Relaxed surfaces of AgMnVO4 (Pnma)

Miller indices refer to the conventional cell with roughly a = 9.8 Å, b = 6.9 Å, c = 5.5 Å. A slab's termination, or an adsorbate's site, needn't be the most stable one. Unless it was free, the lattice is the bulk crystal's, which may come from another functional.

A (101) slab with H added as an adsorbate (16 Ag, 1 H, 16 Mn, 64 O and 16 V atoms, net moment 1 μB), relaxed in r2SCAN+U with the first 32 atoms held:
113
Lattice="6.8266 0 0 0 21.9445 0 0 0 25.4933" pbc="T T F"
O 5.299 3.245 6.187
O 4.938 14.218 6.185
O 3.534 8.176 6.634
O 6.739 19.153 6.661
Ag 1.495 8.136 6.794
O 3.995 19.025 6.804
Ag 1.952 19.124 6.787
O 6.278 8.018 6.868
Ag 1.855 2.088 7.469
Ag 1.55 13.053 7.465
V 5.242 2.787 7.713
V 4.838 8.326 7.662
V 4.991 13.754 7.709
V 5.407 19.304 7.652
O 3.896 1.703 8.015
O 6.337 12.67 8.011
O 3.573 12.807 8.147
O 6.658 1.84 8.157
O 4.869 9.956 8.351
O 5.366 20.931 8.352
O 5.095 4.276 8.772
O 5.135 15.239 8.774
O 4.707 7.032 8.917
O 5.498 17.999 8.901
Mn 6.399 5.819 9.214
Mn 3.818 16.768 9.223
Mn 0.031 0.093 9.29
Mn 3.826 0.055 9.279
Mn 3.279 5.496 9.302
Mn 6.409 11.025 9.28
Mn 3.376 11.065 9.288
Mn 0.117 16.474 9.29
O 1.969 17.698 9.45
O 2.006 3.831 9.497
O 1.43 6.719 9.459
O 1.384 14.807 9.544
O 1.924 0.9 9.963
O 2.763 9.17 10.026
O 1.483 11.892 9.977
O 0.088 9.125 10.102
O 0.624 20.142 10.051
O 3.304 20.11 10.092
V 1.455 8.193 10.445
V 1.944 19.167 10.445
V 1.959 2.562 10.639
Ag 5.396 3.043 10.744
V 1.452 13.527 10.676
Ag 4.871 13.95 10.725
O 5.344 0.478 10.819
O 4.898 11.462 10.754
Ag 4.813 8.553 10.921
Ag 5.394 19.454 10.89
O 6.223 5.568 11.291
O 4.008 16.586 11.306
O 3.513 5.676 11.368
O 6.716 16.668 11.363
O 3.323 2.638 11.646
O 0.613 2.728 11.695
O 0.103 13.577 11.717
O 2.817 13.695 11.715
Ag 1.486 10.83 12.133
Ag 1.976 21.834 12.112
Ag 1.434 5.316 12.237
O 1.495 7.879 12.189
Ag 1.966 16.275 12.219
O 1.923 18.848 12.183
V 4.889 5.757 12.354
V 5.349 16.763 12.36
V 4.964 11.174 12.546
V 5.36 0.165 12.554
O 3.524 10.189 12.932
O 4.034 21.139 12.948
O 6.715 21.157 12.907
O 4.95 7.421 12.997
O 5.324 18.426 13.034
O 6.316 10.206 13.102
O 4.849 4.498 13.522
O 5.384 15.511 13.524
O 5.393 1.626 13.558
Mn 3.055 8.34 13.645
Mn 3.535 2.862 13.709
Mn 6.807 8.287 13.678
O 4.881 12.666 13.732
Mn 3.437 19.244 13.697
Mn 0.407 19.278 13.714
Mn 0.406 2.584 13.776
Mn 3.045 13.584 13.768
Mn 6.682 13.857 13.753
O 2.081 1.344 14.115
O 1.729 4.114 14.232
O 1.667 15.066 14.213
O 1.382 12.315 14.306
O 1.95 20.346 14.642
O 1.512 9.385 14.759
O 0.188 6.569 14.858
O 2.947 6.706 14.93
O 3.229 17.495 14.855
O 0.474 17.633 15.003
V 1.987 0.027 15.349
V 1.61 5.62 15.272
V 1.816 16.544 15.288
V 1.268 10.952 15.408
Ag 4.98 6.302 15.486
Ag 5.255 17.271 15.518
Ag 4.628 11.406 15.687
Ag 5.354 0.199 16.2
O 0.571 0.292 16.196
O 6.687 11.027 16.235
O 3.315 0.167 16.35
O 2.639 11.199 16.619
O 1.595 5.186 16.808
O 1.875 16.048 16.807
H 2.455 11.537 17.499

A (101) slab with H added as an adsorbate (16 Ag, 1 H, 16 Mn, 64 O and 16 V atoms, net moment 1 μB), relaxed in r2SCAN+U with the first 32 atoms held:
113
Lattice="6.8266 0 0 0 21.9445 0 0 0 25.4933" pbc="T T F"
O 5.299 3.245 6.187
O 4.938 14.218 6.185
O 3.534 8.176 6.634
O 6.739 19.153 6.661
Ag 1.495 8.136 6.794
O 3.995 19.025 6.804
Ag 1.952 19.124 6.787
O 6.278 8.018 6.868
Ag 1.855 2.088 7.469
Ag 1.55 13.053 7.465
V 5.242 2.787 7.713
V 4.838 8.326 7.662
V 4.991 13.754 7.709
V 5.407 19.304 7.652
O 3.896 1.703 8.015
O 6.337 12.67 8.011
O 3.573 12.807 8.147
O 6.658 1.84 8.157
O 4.869 9.956 8.351
O 5.366 20.931 8.352
O 5.095 4.276 8.772
O 5.135 15.239 8.774
O 4.707 7.032 8.917
O 5.498 17.999 8.901
Mn 6.399 5.819 9.214
Mn 3.818 16.768 9.223
Mn 0.031 0.093 9.29
Mn 3.826 0.055 9.279
Mn 3.279 5.496 9.302
Mn 6.409 11.025 9.28
Mn 3.376 11.065 9.288
Mn 0.117 16.474 9.29
O 1.426 6.737 9.428
O 1.403 14.822 9.44
O 1.974 17.701 9.45
O 1.995 3.842 9.491
O 1.921 0.904 9.953
O 1.476 11.881 9.963
O 0.086 9.145 10.136
O 2.772 9.189 10.06
O 0.626 20.142 10.05
O 3.304 20.114 10.091
V 1.457 8.192 10.442
V 1.946 19.168 10.447
V 1.955 2.564 10.629
V 1.407 13.56 10.596
Ag 4.746 14.006 10.744
O 5.346 0.471 10.816
Ag 5.403 3.046 10.75
Ag 4.82 8.484 10.919
O 4.915 11.387 10.866
Ag 5.395 19.457 10.887
O 6.208 5.613 11.302
O 4.02 16.604 11.301
O 3.495 5.685 11.363
O 6.733 16.694 11.353
O 3.325 2.638 11.625
O 0.017 13.665 11.558
O 0.616 2.727 11.693
O 2.722 13.749 11.684
Ag 1.502 10.84 12.099
Ag 1.988 21.81 12.09
O 1.495 7.829 12.155
O 1.93 18.857 12.186
Ag 1.421 5.276 12.251
Ag 1.983 16.307 12.251
V 4.863 5.769 12.361
V 5.367 16.783 12.353
V 5.365 0.147 12.55
V 4.89 11.139 12.612
O 4.042 21.12 12.947
O 6.726 21.15 12.904
O 4.893 7.433 13.041
O 3.566 10.15 12.969
O 5.337 18.435 13.037
O 6.275 10.283 13.169
O 5.394 1.612 13.549
O 4.824 4.49 13.493
O 4.736 12.64 13.507
O 5.407 15.529 13.51
Mn 6.636 13.889 13.634
Mn 3.546 2.83 13.695
Mn 6.792 8.154 13.669
Mn 3.446 19.234 13.714
Mn 0.416 19.273 13.732
Mn 0.427 2.508 13.78
Mn 2.973 8.277 13.786
Mn 2.849 13.464 13.768
O 1.139 12.37 14.042
O 2.117 1.293 14.084
O 1.751 4.029 14.22
O 1.665 15.1 14.211
O 1.4 9.247 14.616
O 1.959 20.328 14.665
O 0.156 6.41 14.831
O 3.242 17.503 14.872
O 2.926 6.594 15.011
O 0.481 17.644 15.027
V 0.642 10.864 15.059
V 1.99 0.013 15.349
V 1.585 5.5 15.298
V 1.825 16.549 15.301
Ag 4.966 6.209 15.535
Ag 5.265 17.274 15.538
O 6.059 10.879 15.952
O 0.546 0.317 16.139
Ag 4.027 11.041 16.115
Ag 5.33 0.205 16.211
O 3.293 0.172 16.379
O 1.979 11.24 16.444
O 1.517 5.026 16.82
O 1.886 16.032 16.813
H 1.803 12.057 16.923

A (101) slab with H added as an adsorbate (16 Ag, 1 H, 16 Mn, 64 O and 16 V atoms, net moment 1 μB), relaxed in r2SCAN+U with the first 32 atoms held:
113
Lattice="6.8266 0 0 0 21.9445 0 0 0 25.4933" pbc="T T F"
O 5.299 3.245 6.187
O 4.938 14.218 6.185
O 3.534 8.176 6.634
O 6.739 19.153 6.661
Ag 1.495 8.136 6.794
O 3.995 19.025 6.804
Ag 1.952 19.124 6.787
O 6.278 8.018 6.868
Ag 1.855 2.088 7.469
Ag 1.55 13.053 7.465
V 5.242 2.787 7.713
V 4.838 8.326 7.662
V 4.991 13.754 7.709
V 5.407 19.304 7.652
O 3.896 1.703 8.015
O 6.337 12.67 8.011
O 3.573 12.807 8.147
O 6.658 1.84 8.157
O 4.869 9.956 8.351
O 5.366 20.931 8.352
O 5.095 4.276 8.772
O 5.135 15.239 8.774
O 4.707 7.032 8.917
O 5.498 17.999 8.901
Mn 6.399 5.819 9.214
Mn 3.818 16.768 9.223
Mn 0.031 0.093 9.29
Mn 3.826 0.055 9.279
Mn 3.279 5.496 9.302
Mn 6.409 11.025 9.28
Mn 3.376 11.065 9.288
Mn 0.117 16.474 9.29
O 1.976 17.722 9.443
O 1.995 3.849 9.493
O 1.423 6.728 9.478
O 1.461 14.847 9.468
O 1.487 11.883 9.95
O 1.922 0.922 9.968
O 0.096 9.133 10.101
O 2.773 9.161 10.054
O 3.305 20.13 10.1
O 0.626 20.157 10.057
V 1.947 19.176 10.449
V 1.454 8.199 10.463
V 1.959 2.577 10.64
V 1.435 13.565 10.613
Ag 5.41 3.025 10.736
O 5.347 0.487 10.819
O 4.882 11.366 10.815
Ag 4.705 14.02 10.773
Ag 4.83 8.481 10.892
Ag 5.395 19.455 10.884
O 6.192 5.592 11.305
O 4.019 16.612 11.302
O 3.475 5.689 11.372
O 6.741 16.709 11.352
O 0.008 13.688 11.513
O 3.329 2.665 11.637
O 0.621 2.752 11.707
O 2.707 13.715 11.754
Ag 1.346 10.893 12.095
Ag 1.989 21.81 12.102
Ag 1.401 5.292 12.245
O 1.468 7.901 12.221
O 1.931 18.86 12.184
Ag 1.985 16.242 12.27
V 5.371 16.789 12.349
V 4.849 5.757 12.36
V 5.368 0.164 12.555
V 4.84 11.087 12.555
O 3.437 10.192 12.94
O 6.727 21.171 12.914
O 4.887 7.417 13.027
O 6.144 10.085 13.009
O 5.338 18.449 13.028
O 4.045 21.142 12.954
O 4.831 12.584 13.433
O 4.802 4.514 13.535
O 5.418 15.528 13.495
O 5.396 1.636 13.555
Mn 3.015 8.298 13.65
Mn 6.643 13.872 13.601
Mn 3.551 2.834 13.704
Mn 6.764 8.25 13.674
Mn 3.447 19.23 13.705
Mn 0.417 19.27 13.723
Mn 0.421 2.543 13.791
O 1.052 12.288 13.927
Mn 2.895 13.376 13.954
O 2.11 1.351 14.104
O 1.69 4.128 14.25
O 1.665 15.06 14.256
O 1.962 20.362 14.644
O 3.24 17.497 14.833
O 0.154 6.595 14.916
O 1.487 9.337 14.928
O 2.894 6.723 15.015
O 0.478 17.643 14.995
V 1.995 0.034 15.349
V 1.565 5.604 15.306
V 1.823 16.546 15.294
Ag 4.938 6.284 15.524
V 1.419 11.308 15.461
Ag 5.262 17.245 15.521
H 1.501 8.804 15.736
O 2.998 12.057 15.714
Ag 5.348 0.206 16.213
O 0.564 0.327 16.163
Ag 4.98 11.666 16.161
O 3.309 0.183 16.366
O 0.145 11.346 16.562
O 1.53 5.151 16.834
O 1.892 16.105 16.825

A (101) slab with H added as an adsorbate (16 Ag, 1 H, 16 Mn, 64 O and 16 V atoms, net moment 1 μB), relaxed in r2SCAN+U with the first 32 atoms held:
113
Lattice="6.8266 0 0 0 21.9445 0 0 0 25.4933" pbc="T T F"
O 5.299 3.245 6.187
O 4.938 14.218 6.185
O 3.534 8.176 6.634
O 6.739 19.153 6.661
Ag 1.495 8.136 6.794
O 3.995 19.025 6.804
Ag 1.952 19.124 6.787
O 6.278 8.018 6.868
Ag 1.855 2.088 7.469
Ag 1.55 13.053 7.465
V 5.242 2.787 7.713
V 4.838 8.326 7.662
V 4.991 13.754 7.709
V 5.407 19.304 7.652
O 3.896 1.703 8.015
O 6.337 12.67 8.011
O 3.573 12.807 8.147
O 6.658 1.84 8.157
O 4.869 9.956 8.351
O 5.366 20.931 8.352
O 5.095 4.276 8.772
O 5.135 15.239 8.774
O 4.707 7.032 8.917
O 5.498 17.999 8.901
Mn 6.399 5.819 9.214
Mn 3.818 16.768 9.223
Mn 0.031 0.093 9.29
Mn 3.826 0.055 9.279
Mn 3.279 5.496 9.302
Mn 6.409 11.025 9.28
Mn 3.376 11.065 9.288
Mn 0.117 16.474 9.29
O 1.967 17.699 9.447
O 2.006 3.833 9.5
O 1.423 6.722 9.457
O 1.397 14.809 9.528
O 1.924 0.9 9.961
O 2.745 9.168 10.009
O 1.488 11.882 9.988
O 0.069 9.13 10.132
O 0.623 20.142 10.051
O 3.302 20.11 10.093
V 1.443 8.194 10.446
V 1.943 19.166 10.444
V 1.958 2.56 10.639
Ag 5.396 3.034 10.74
O 4.904 11.498 10.75
V 1.47 13.53 10.664
Ag 4.886 13.969 10.728
O 5.343 0.475 10.819
Ag 4.789 8.544 10.921
Ag 5.393 19.453 10.888
O 6.233 5.547 11.287
O 4.003 16.596 11.305
O 3.521 5.673 11.37
O 6.714 16.67 11.362
O 3.323 2.634 11.646
O 0.613 2.721 11.695
O 0.124 13.597 11.703
O 2.83 13.707 11.702
Ag 1.973 21.827 12.109
Ag 1.443 5.306 12.24
O 1.49 7.871 12.188
Ag 1.393 10.811 12.151
Ag 1.962 16.267 12.22
O 1.919 18.844 12.181
V 4.903 5.738 12.353
V 5.345 16.767 12.358
V 4.928 11.157 12.532
V 5.357 0.157 12.554
O 3.507 10.131 12.861
O 4.031 21.131 12.947
O 6.713 21.15 12.906
O 4.979 7.396 13.002
O 5.32 18.427 13.035
O 6.22 10.172 13.232
O 4.863 4.477 13.519
O 5.376 15.513 13.519
O 5.39 1.615 13.561
Mn 3.077 8.299 13.625
Mn 3.537 2.847 13.71
Mn 0.001 8.272 13.703
O 4.91 12.681 13.666
Mn 6.696 13.86 13.731
Mn 3.432 19.235 13.696
Mn 0.404 19.271 13.714
Mn 0.403 2.572 13.775
Mn 3.087 13.599 13.761
O 2.078 1.332 14.113
O 1.73 4.097 14.233
O 1.65 15.039 14.216
O 1.467 12.259 14.254
O 1.947 20.335 14.644
O 1.564 9.349 14.753
O 3.215 17.474 14.837
O 0.213 6.562 14.889
O 2.973 6.666 14.922
O 0.461 17.62 14.992
V 1.988 0.017 15.35
V 1.631 5.597 15.282
V 1.801 16.53 15.28
V 1.663 10.941 15.387
Ag 5.002 6.272 15.487
Ag 5.155 11.16 15.55
Ag 5.242 17.249 15.514
Ag 5.358 0.189 16.201
O 0.575 0.284 16.201
O 3.086 11.112 16.173
O 3.319 0.158 16.346
O 0.289 11.142 16.592
O 1.633 5.158 16.816
O 1.86 16.054 16.803
H 0.41 11.048 17.54

A (101) slab with H added as an adsorbate (16 Ag, 1 H, 16 Mn, 64 O and 16 V atoms, net moment 1 μB), relaxed in r2SCAN+U with the first 32 atoms held:
113
Lattice="6.8266 0 0 0 21.9445 0 0 0 25.4933" pbc="T T F"
O 5.299 3.245 6.187
O 4.938 14.218 6.185
O 3.534 8.176 6.634
O 6.739 19.153 6.661
Ag 1.495 8.136 6.794
O 3.995 19.025 6.804
Ag 1.952 19.124 6.787
O 6.278 8.018 6.868
Ag 1.855 2.088 7.469
Ag 1.55 13.053 7.465
V 5.242 2.787 7.713
V 4.838 8.326 7.662
V 4.991 13.754 7.709
V 5.407 19.304 7.652
O 3.896 1.703 8.015
O 6.337 12.67 8.011
O 3.573 12.807 8.147
O 6.658 1.84 8.157
O 4.869 9.956 8.351
O 5.366 20.931 8.352
O 5.095 4.276 8.772
O 5.135 15.239 8.774
O 4.707 7.032 8.917
O 5.498 17.999 8.901
Mn 6.399 5.819 9.214
Mn 3.818 16.768 9.223
Mn 0.031 0.093 9.29
Mn 3.826 0.055 9.279
Mn 3.279 5.496 9.302
Mn 6.409 11.025 9.28
Mn 3.376 11.065 9.288
Mn 0.117 16.474 9.29
O 1.975 17.714 9.444
O 1.997 3.845 9.49
O 1.427 6.73 9.464
O 1.456 14.845 9.477
O 1.921 0.914 9.963
O 1.486 11.892 9.95
O 0.097 9.139 10.107
O 2.775 9.168 10.057
O 0.625 20.15 10.057
O 3.303 20.122 10.098
V 1.946 19.171 10.449
V 1.457 8.196 10.459
V 1.954 2.573 10.634
V 1.437 13.565 10.619
Ag 5.399 3.042 10.747
O 5.344 0.479 10.819
O 4.883 11.4 10.809
Ag 4.72 14.017 10.759
Ag 4.831 8.475 10.907
Ag 5.393 19.454 10.887
O 6.201 5.613 11.305
O 4.016 16.601 11.304
O 3.49 5.696 11.373
O 6.737 16.699 11.355
O 0.019 13.681 11.534
O 3.322 2.657 11.635
O 0.613 2.745 11.696
O 2.72 13.713 11.753
Ag 1.337 10.861 12.066
Ag 1.984 21.814 12.099
Ag 1.412 5.297 12.248
O 1.476 7.883 12.202
O 1.929 18.849 12.184
Ag 1.981 16.253 12.27
V 4.861 5.775 12.367
V 5.367 16.778 12.352
V 4.841 11.104 12.545
V 5.362 0.156 12.554
O 3.444 10.211 12.926
O 6.722 21.16 12.912
O 4.897 7.431 13.045
O 6.132 10.098 12.994
O 5.333 18.436 13.034
O 4.04 21.13 12.95
O 4.822 4.503 13.514
O 4.83 12.595 13.466
O 5.412 15.519 13.502
O 5.39 1.626 13.552
Mn 6.642 13.865 13.614
Mn 3.539 2.842 13.701
Mn 2.999 8.289 13.702
Mn 6.807 8.26 13.727
Mn 3.442 19.228 13.705
Mn 0.414 19.267 13.721
Mn 0.415 2.54 13.78
Mn 2.9 13.41 13.908
O 1.061 12.286 13.961
O 2.099 1.326 14.095
O 1.717 4.084 14.238
O 1.665 15.049 14.257
O 1.957 20.343 14.649
O 1.508 9.357 14.744
O 3.235 17.486 14.845
O 0.168 6.527 14.867
O 2.927 6.649 14.985
O 0.477 17.629 14.999
V 1.602 11.059 15.218
V 1.99 0.022 15.346
V 1.582 5.567 15.297
V 1.82 16.536 15.301
Ag 4.965 6.226 15.507
Ag 5.259 17.254 15.518
O 3.041 11.925 15.659
Ag 5.039 11.583 16.023
Ag 5.346 0.202 16.201
O 0.563 0.311 16.169
O 3.307 0.175 16.359
O 0.232 11.324 16.525
O 1.538 5.118 16.828
O 1.883 16.086 16.831
H 0.387 10.999 17.415

A (101) slab (16 Ag, 16 Mn, 64 O and 16 V atoms), relaxed in r2SCAN+U with the first 32 atoms held:
112
Lattice="6.8266 0 0 0 21.9445 0 0 0 25.4933" pbc="T T F"
O 5.299 3.245 6.187
O 4.938 14.218 6.185
O 3.534 8.176 6.634
O 6.739 19.153 6.661
Ag 1.495 8.136 6.794
O 3.995 19.025 6.804
Ag 1.952 19.124 6.787
O 6.278 8.018 6.868
Ag 1.855 2.088 7.469
Ag 1.55 13.053 7.465
V 5.242 2.787 7.713
V 4.838 8.326 7.662
V 4.991 13.754 7.709
V 5.407 19.304 7.652
O 3.896 1.703 8.015
O 6.337 12.67 8.011
O 3.573 12.807 8.147
O 6.658 1.84 8.157
O 4.869 9.956 8.351
O 5.366 20.931 8.352
O 5.095 4.276 8.772
O 5.135 15.239 8.774
O 4.707 7.032 8.917
O 5.498 17.999 8.901
Mn 6.399 5.819 9.214
Mn 3.818 16.768 9.223
Mn 0.031 0.093 9.29
Mn 3.826 0.055 9.279
Mn 3.279 5.496 9.302
Mn 6.409 11.025 9.28
Mn 3.376 11.065 9.288
Mn 0.117 16.474 9.29
O 1.972 17.699 9.446
O 1.998 3.841 9.489
O 1.427 6.73 9.452
O 1.409 14.818 9.486
O 1.922 0.907 9.959
O 1.485 11.882 9.957
O 0.094 9.14 10.097
O 2.775 9.175 10.051
O 0.624 20.142 10.05
O 3.305 20.113 10.089
V 1.456 8.198 10.447
V 1.946 19.167 10.442
V 1.955 2.568 10.632
V 1.452 13.544 10.628
O 5.344 0.476 10.816
Ag 5.398 3.048 10.751
O 4.888 11.447 10.816
Ag 4.837 14.016 10.753
Ag 4.829 8.478 10.903
Ag 5.394 19.445 10.893
O 6.202 5.612 11.303
O 4.021 16.581 11.308
O 3.494 5.694 11.369
O 6.728 16.667 11.358
O 3.321 2.649 11.633
O 0.087 13.623 11.631
O 0.612 2.736 11.691
O 2.794 13.709 11.688
Ag 1.421 10.848 12.098
Ag 1.985 21.817 12.099
Ag 1.415 5.302 12.243
O 1.476 7.875 12.181
Ag 1.976 16.276 12.24
O 1.929 18.845 12.177
V 4.863 5.777 12.367
V 5.366 16.749 12.365
V 5.363 0.153 12.55
V 4.869 11.125 12.551
O 3.51 10.181 12.905
O 6.191 10.15 12.944
O 4.042 21.121 12.942
O 6.722 21.151 12.903
O 4.895 7.44 13.038
O 5.336 18.412 13.034
O 5.391 1.618 13.549
O 4.823 4.503 13.509
O 4.842 12.592 13.547
O 5.412 15.476 13.507
Mn 3.537 2.846 13.701
Mn 2.991 8.295 13.722
Mn 6.785 8.256 13.705
Mn 6.697 13.819 13.699
Mn 3.447 19.227 13.7
Mn 0.414 19.267 13.717
Mn 0.415 2.541 13.777
Mn 2.992 13.516 13.773
O 2.098 1.319 14.093
O 1.31 12.294 14.091
O 1.726 4.077 14.223
O 1.681 15.05 14.22
O 1.447 9.364 14.644
O 1.959 20.333 14.641
O 0.16 6.508 14.836
O 3.246 17.481 14.833
O 2.923 6.649 14.988
O 0.482 17.621 14.984
V 1.991 0.015 15.342
V 1.577 5.563 15.284
V 1.414 10.991 15.342
V 1.83 16.536 15.282
Ag 4.965 6.264 15.529
Ag 5.268 17.237 15.526
Ag 5.348 0.196 16.208
O 0.564 0.298 16.165
Ag 4.881 11.173 16.208
O 2.839 11.275 16.168
O 0.094 11.145 16.35
O 3.309 0.165 16.352
O 1.516 5.102 16.808
O 1.891 16.074 16.806
